Relaxed structures: Os(0001) on VC(110) (rock salt structure)

The metal film is strained to fit the substrate, and the learned potential PET-MAD placed it. DFT then relaxed the substrate's upper half and the film's two nearest planes, with the rest of the film rigid.

The interface (42 C, 52 Os and 42 V atoms), relaxed in r2SCAN+rVV10:
136
Lattice="-5.8524 4.1383 0 -8.7786 -8.2766 0 0 0 26.9368" pbc="T T F"
C -11.703 -6.204 5.5
C -8.777 -6.204 5.5
C -11.703 -2.066 5.5
C -8.777 -2.066 5.5
C -5.851 -2.066 5.5
C -2.925 -2.066 5.5
C -5.851 2.072 5.5
V -8.777 -8.276 5.727
V -11.704 -4.138 5.727
V -8.777 -4.138 5.727
V -5.851 -4.138 5.727
V -8.777 0.001 5.727
V -5.851 0.001 5.727
V -2.925 0.001 5.727
V -10.241 -6.206 6.954
V -7.314 -6.206 6.954
C -13.167 -4.137 6.979
C -10.241 -4.137 6.979
C -7.315 -4.137 6.979
C -4.389 -4.137 6.979
V -10.241 -2.068 6.954
V -7.314 -2.068 6.954
V -4.388 -2.068 6.954
C -7.315 0.001 6.979
C -4.389 0.001 6.979
C -1.462 0.001 6.979
V -7.314 2.07 6.954
V -4.388 2.07 6.954
C -8.779 -6.207 8.469
V -11.705 -4.138 8.469
V -8.779 -4.138 8.469
V -5.852 -4.138 8.469
C -11.705 -2.069 8.469
C -8.779 -2.069 8.469
C -5.852 -2.069 8.469
C -2.926 -2.069 8.469
V -8.779 0 8.469
V -5.852 0 8.469
V -2.926 0 8.469
V 0 0 8.469
C -5.852 2.069 8.469
C -2.926 2.069 8.469
V -10.238 -6.193 9.914
V -7.313 -6.204 9.921
C -13.166 -4.139 9.91
C -10.239 -4.134 9.896
C -7.313 -4.134 9.9
V -10.246 -2.061 9.908
V -4.375 -2.071 9.933
V -7.314 -2.048 9.908
C -10.228 0.008 9.933
C -1.467 0 9.932
V -4.387 2.077 9.933
C -7.3 0.01 9.959
C -4.388 0.001 9.959
V -7.308 2.044 9.954
V -8.785 -4.158 11.325
V -11.684 -4.138 11.338
V -5.782 -0.002 11.33
V -2.81 0.006 11.344
C -11.676 -6.224 11.413
C -8.757 -6.211 11.406
V -14.58 -4.122 11.377
V -5.862 -4.144 11.365
C -11.721 -2.064 11.39
C -8.823 -2.058 11.372
C -5.888 -2.042 11.391
V -8.833 0.009 11.408
C -5.83 2.052 11.435
C -2.926 -2.054 11.46
V -10.207 -6.163 12.748
V -7.397 -2.171 12.665
V -10.293 -2.104 12.72
V -4.457 -2.081 12.714
V -4.345 2.172 12.739
V -7.309 -6.196 12.782
C -10.233 -4.126 12.831
V -7.299 2.193 12.753
C -13.108 -4.167 12.861
C -7.365 -4.119 12.861
C -4.513 -4.066 12.927
C -1.422 -0.022 12.949
C -7.734 -0.363 13.542
C -4.86 -0.1 13.45
Os -10.187 -4.055 14.823
Os -6.27 -1.168 14.806
Os -12.924 -4.318 14.875
Os -7.448 -3.814 14.862
Os -4.761 -3.476 14.918
Os -9.01 -1.508 14.894
Os -3.619 -0.847 14.947
Os -0.984 -0.486 14.941
Os -7.931 1.054 14.94
Os -5.223 1.352 14.91
Os -8.616 -6.289 15.016
Os -11.7 -1.847 14.996
Os -2.539 1.665 14.985
Os -8.891 -3.093 17.038
Os -6.209 -2.771 17.04
Os -8.447 -7.873 17.086
Os -10.045 -5.629 17.096
Os -7.333 -5.321 17.099
Os -11.599 -3.42 17.063
Os -3.512 -2.467 17.079
Os -10.466 -0.872 17.097
Os -7.757 -0.548 17.103
Os -5.069 -0.232 17.09
Os -2.37 0.088 17.097
Os -6.66 1.991 17.078
Os -3.966 2.323 17.07
Os -8.596 -6.288 19.203
Os -12.873 -4.378 19.203
Os -10.172 -4.059 19.203
Os -7.471 -3.741 19.203
Os -4.77 -3.423 19.203
Os -11.748 -1.831 19.203
Os -9.047 -1.513 19.203
Os -6.345 -1.194 19.203
Os -3.644 -0.876 19.203
Os -0.943 -0.558 19.203
Os -7.921 1.034 19.203
Os -5.22 1.352 19.203
Os -2.519 1.671 19.203
Os -8.446 -7.879 21.359
Os -10.022 -5.651 21.359
Os -7.321 -5.333 21.359
Os -11.598 -3.423 21.359
Os -8.897 -3.104 21.359
Os -6.195 -2.786 21.359
Os -3.494 -2.468 21.359
Os -10.472 -0.876 21.359
Os -7.771 -0.558 21.359
Os -5.07 -0.239 21.359
Os -2.369 0.079 21.359
Os -6.646 1.989 21.359
Os -3.944 2.307 21.359

The substrate's slab alone (42 C and 42 V atoms), relaxed in r2SCAN+rVV10:
84
Lattice="-5.8524 4.1383 0 -8.7786 -8.2766 0 0 0 26.9368" pbc="T T F"
C -11.703 -6.204 5.5
C -8.777 -6.204 5.5
C -11.703 -2.066 5.5
C -8.777 -2.066 5.5
C -5.851 -2.066 5.5
C -2.925 -2.066 5.5
C -5.851 2.072 5.5
V -8.777 -8.276 5.727
V -11.704 -4.138 5.727
V -8.777 -4.138 5.727
V -5.851 -4.138 5.727
V -8.777 0.001 5.727
V -5.851 0.001 5.727
V -2.925 0.001 5.727
V -10.241 -6.206 6.954
V -7.314 -6.206 6.954
C -13.167 -4.137 6.979
C -10.241 -4.137 6.979
C -7.315 -4.137 6.979
C -4.389 -4.137 6.979
V -10.241 -2.068 6.954
V -7.314 -2.068 6.954
V -4.388 -2.068 6.954
C -7.315 0.001 6.979
C -4.389 0.001 6.979
C -1.462 0.001 6.979
V -7.314 2.07 6.954
V -4.388 2.07 6.954
C -8.779 -6.207 8.469
V -11.705 -4.138 8.469
V -8.779 -4.138 8.469
V -5.852 -4.138 8.469
C -11.705 -2.069 8.469
C -8.779 -2.069 8.469
C -5.852 -2.069 8.469
C -2.926 -2.069 8.469
V -8.779 0 8.469
V -5.852 0 8.469
V -2.926 0 8.469
V 0 0 8.469
C -5.852 2.069 8.469
C -2.926 2.069 8.469
V -10.242 -6.206 9.92
V -7.315 -6.206 9.92
C -13.168 -4.138 9.918
C -10.242 -4.138 9.918
C -7.315 -4.138 9.918
C -4.389 -4.138 9.918
V -10.242 -2.068 9.92
V -7.316 -2.068 9.92
V -4.389 -2.068 9.92
C -7.315 0.001 9.918
C -4.389 0.001 9.918
C -1.463 0.001 9.918
V -7.316 2.071 9.92
V -4.389 2.071 9.92
C -8.779 -6.208 11.415
V -11.705 -4.139 11.444
V -8.778 -4.139 11.444
V -5.852 -4.139 11.444
C -11.705 -2.07 11.415
C -8.779 -2.07 11.415
C -5.852 -2.07 11.415
C -2.926 -2.07 11.415
V -8.778 -0.001 11.444
V -5.852 -0.001 11.444
V -2.926 -0.001 11.444
C -5.852 2.068 11.415
C -2.926 2.068 11.415
V -5.852 4.137 11.444
V -10.242 -6.208 12.666
V -7.316 -6.208 12.666
V -10.242 -2.07 12.666
V -7.316 -2.07 12.666
V -4.389 -2.07 12.666
V -7.316 2.069 12.666
V -4.389 2.069 12.666
C -13.168 -4.139 12.895
C -10.242 -4.139 12.895
C -7.316 -4.139 12.895
C -4.389 -4.139 12.895
C -7.316 -0.001 12.895
C -4.389 -0.001 12.895
C -1.463 -0.001 12.895

The strained film alone (52 Os atoms), relaxed in r2SCAN+rVV10:
52
Lattice="-5.8524 4.1383 0 -8.7786 -8.2766 0 0 0 26.9368" pbc="T T F"
Os -10.727 -6.197 15.149
Os -8.026 -5.879 15.149
Os -12.303 -3.969 15.149
Os -9.602 -3.651 15.149
Os -6.901 -3.332 15.149
Os -4.2 -3.014 15.149
Os -11.178 -1.422 15.149
Os -8.476 -1.104 15.149
Os -5.775 -0.786 15.149
Os -3.074 -0.468 15.149
Os -0.373 -0.149 15.149
Os -7.351 1.442 15.149
Os -4.65 1.761 15.149
Os -12.16 -5.556 17.232
Os -9.459 -5.238 17.232
Os -6.758 -4.92 17.232
Os -13.736 -3.328 17.232
Os -11.034 -3.01 17.232
Os -8.333 -2.691 17.232
Os -5.632 -2.373 17.232
Os -2.931 -2.055 17.232
Os -9.909 -0.463 17.232
Os -7.208 -0.145 17.232
Os -4.507 0.173 17.232
Os -1.806 0.492 17.232
Os -6.082 2.402 17.232
Os -10.726 -6.196 19.367
Os -8.025 -5.878 19.367
Os -12.302 -3.968 19.367
Os -9.601 -3.65 19.367
Os -6.9 -3.331 19.367
Os -4.199 -3.013 19.367
Os -11.176 -1.421 19.367
Os -8.475 -1.103 19.367
Os -5.774 -0.785 19.367
Os -3.073 -0.466 19.367
Os -0.372 -0.148 19.367
Os -7.35 1.444 19.367
Os -4.649 1.762 19.367
Os -12.152 -5.56 21.523
Os -9.451 -5.241 21.523
Os -6.75 -4.923 21.523
Os -13.727 -3.331 21.523
Os -11.026 -3.013 21.523
Os -8.325 -2.695 21.523
Os -5.624 -2.376 21.523
Os -2.923 -2.058 21.523
Os -9.901 -0.466 21.523
Os -7.2 -0.148 21.523
Os -4.499 0.17 21.523
Os -1.797 0.489 21.523
Os -6.074 2.399 21.523
